Relaxed structures: Fm-3m ZrO2(111) on Fm-3m Be2C(111)

3 cells of ZrO2(111) on 4 of Be2C(111), with [11-2] along [10-1]; the film is strained by −1.7% and −1.7% in the plane and +2.0% along its normal. The learned potential PET-MAD placed the film on the substrate, for up to three pairs of terminations. DFT then relaxed up to 6 Å on each side of the interface, with the rest of the substrate held and the rest of the film rigid, and the same atoms of each slab alone.

The interface (64 Be, 32 C, 42 O and 21 Zr atoms), relaxed in r2SCAN+rVV10:
159
Lattice="6.1166 0 0 -3.0583 5.2971 0 0 0 53.76" pbc="T T F"
Be 1.53 0.885 6.932
Be 4.588 0.885 6.932
Be 0 3.534 6.932
Be 3.059 3.534 6.932
C 0.001 1.767 7.405
C 3.06 1.767 7.405
C -1.528 4.415 7.405
C 1.531 4.415 7.405
Be 0.001 0.002 8.026
Be 3.059 0.002 8.026
Be -1.528 2.65 8.026
Be 1.53 2.65 8.026
Be 0.001 1.767 9.281
Be 3.059 1.767 9.281
Be -1.528 4.415 9.281
Be 1.53 4.415 9.281
C 0 0.001 9.917
C 3.058 0.001 9.917
C -1.529 2.649 9.917
C 1.529 2.649 9.917
Be 1.53 0.883 10.526
Be 4.588 0.883 10.526
Be 0 3.532 10.526
Be 3.059 3.532 10.526
Be 0 0 11.768
Be 3.058 0 11.768
Be -1.529 2.649 11.768
Be 1.529 2.649 11.768
C 1.529 0.883 12.393
C 4.587 0.883 12.393
C 0 3.531 12.393
C 3.058 3.531 12.393
Be 0 1.766 13.017
Be 3.058 1.766 13.017
Be -1.529 4.414 13.017
Be 1.529 4.414 13.017
Be 1.529 0.883 14.265
Be 4.587 0.883 14.265
Be 0 3.531 14.265
Be 3.058 3.531 14.265
C 0 1.766 14.89
C 3.058 1.766 14.89
C -1.529 4.414 14.89
C 1.529 4.414 14.89
Be 0 0 15.514
Be 3.058 0 15.514
Be -1.529 2.649 15.514
Be 1.529 2.649 15.514
Be 0 1.766 16.763
Be 3.058 1.766 16.763
Be -1.529 4.414 16.763
Be 1.529 4.414 16.763
C 0 0 17.387
C 3.058 0 17.387
C -1.529 2.649 17.387
C 1.529 2.649 17.387
Be 1.529 0.883 18.011
Be 4.587 0.883 18.011
Be 0 3.531 18.011
Be 3.058 3.531 18.011
Be 0 0 19.26
Be 3.058 0 19.26
Be -1.529 2.649 19.26
Be 1.529 2.649 19.26
C 1.529 0.883 19.884
C 4.587 0.883 19.884
C 0 3.531 19.884
C 3.058 3.531 19.884
Be 0 1.766 20.508
Be 3.058 1.766 20.508
Be -1.529 4.414 20.508
Be 1.529 4.414 20.508
Be 1.529 0.885 21.76
Be 4.585 0.882 21.761
Be 0 3.532 21.763
Be 3.06 3.53 21.76
C 0.005 1.76 22.373
C 3.058 1.766 22.388
C -1.536 4.413 22.373
C 1.531 4.421 22.373
Be 0 0 22.99
Be -1.52 2.643 23.001
Be 1.529 2.658 23.001
Be -0.009 5.292 23.001
Be -0.034 1.699 24.278
Be 3.058 1.765 24.348
Be 1.604 4.418 24.277
Be -1.57 4.477 24.277
C 0 -0.001 24.918
C -1.488 2.618 24.875
C 1.535 2.698 24.876
C -0.046 5.277 24.875
Be 0 3.531 25.129
Be 4.539 0.751 25.582
Be 1.44 0.99 25.582
Be 3.196 3.554 25.582
O 4.259 0.313 27.232
O 1.202 1.451 27.232
O 3.716 3.529 27.232
Zr 0 3.529 27.757
Zr 3.058 5.295 28.126
Zr 3.058 1.764 28.223
O -0.897 2.009 28.849
O 1.766 3.513 28.848
O -0.867 5.067 28.848
O -3.057 5.295 30.229
O 3.059 1.764 30.27
O 0 3.53 30.69
Zr -0.983 1.803 31.122
Zr 1.987 3.542 31.121
Zr -1.003 5.244 31.121
O 4.123 0.068 31.874
O 1.058 1.69 31.874
O 3.996 3.534 31.874
O 5.098 1.764 33.343
O 2.039 3.53 33.343
O -1.019 5.295 33.343
Zr 1.02 1.764 34.104
Zr -2.038 3.529 34.104
Zr 1.02 5.295 34.104
O 3.059 1.763 34.864
O 0 3.529 34.864
O 3.059 5.295 34.864
O 1.02 1.764 36.336
O 4.078 3.53 36.336
O 1.02 5.295 36.336
Zr 3.059 1.764 37.097
Zr 0.001 3.529 37.097
Zr -3.057 5.295 37.097
O 5.098 1.763 37.856
O 2.039 3.529 37.856
O -1.019 5.295 37.856
O 3.059 1.764 39.328
O 0 3.53 39.328
O 3.059 5.295 39.328
Zr -1.019 1.764 40.089
Zr 2.04 3.529 40.089
Zr -1.019 5.295 40.089
O 1.02 1.763 40.849
O 4.078 3.529 40.849
O 1.02 5.295 40.849
O -1.017 1.762 42.317
O 2.041 3.528 42.317
O -1.017 5.294 42.317
Zr 1.018 1.762 43.074
Zr 4.077 3.527 43.074
Zr 1.018 5.293 43.074
O 3.061 1.762 43.843
O 0.003 3.527 43.843
O -3.055 5.293 43.843
O 1.023 1.762 45.259
O -2.035 3.528 45.259
O 1.023 5.293 45.259
Zr 3.059 1.758 46.026
Zr 0.001 3.523 46.026
Zr 3.059 5.289 46.026
O -1.015 1.764 46.855
O 2.043 3.529 46.855
O -1.015 5.295 46.855

The strained slab of Fm-3m ZrO2(111) alone (42 O and 21 Zr atoms), relaxed in r2SCAN+rVV10:
63
Lattice="6.1166 0 0 -3.0583 5.2971 0 0 0 33.6" pbc="T T F"
O 1.019 1.757 7.039
O 4.077 3.523 7.039
O 1.019 5.289 7.039
Zr 3.057 1.756 7.86
Zr -0.001 3.522 7.86
Zr 3.057 5.288 7.86
O 5.096 1.757 8.623
O 2.038 3.523 8.623
O -1.02 5.288 8.623
O 3.057 1.758 10.04
O -0.001 3.524 10.04
O 3.057 5.289 10.04
Zr 5.096 1.758 10.808
Zr 2.037 3.523 10.808
Zr -1.021 5.289 10.808
O 1.018 1.758 11.57
O 4.077 3.524 11.57
O 1.018 5.289 11.57
O 5.096 1.759 13.046
O 2.037 3.525 13.046
O -1.021 5.291 13.046
Zr 1.018 1.759 13.807
Zr 4.077 3.525 13.807
Zr 1.018 5.29 13.807
O 3.057 1.759 14.567
O -0.001 3.525 14.567
O 3.057 5.29 14.567
O 1.018 1.759 16.039
O 4.076 3.525 16.039
O 1.018 5.291 16.039
Zr 3.057 1.759 16.799
Zr -0.001 3.525 16.799
Zr 3.057 5.29 16.799
O 5.096 1.759 17.559
O 2.037 3.525 17.559
O -1.021 5.29 17.559
O 3.057 1.759 19.031
O -0.002 3.525 19.031
O 3.057 5.291 19.031
Zr 5.096 1.759 19.792
Zr 2.038 3.525 19.792
Zr -1.021 5.29 19.792
O 1.018 1.759 20.552
O 4.076 3.525 20.552
O 1.018 5.29 20.552
O 5.098 1.758 22.02
O 2.039 3.523 22.02
O -1.019 5.289 22.02
Zr 1.017 1.757 22.777
Zr 4.075 3.523 22.777
Zr 1.017 5.288 22.777
O 3.059 1.757 23.545
O 0.001 3.523 23.545
O 3.059 5.288 23.545
O 1.021 1.758 24.962
O 4.079 3.523 24.962
O 1.021 5.289 24.962
Zr 3.057 1.753 25.729
Zr -0.001 3.519 25.729
Zr 3.057 5.284 25.729
O 5.099 1.759 26.557
O 2.041 3.525 26.557
O -1.017 5.29 26.557
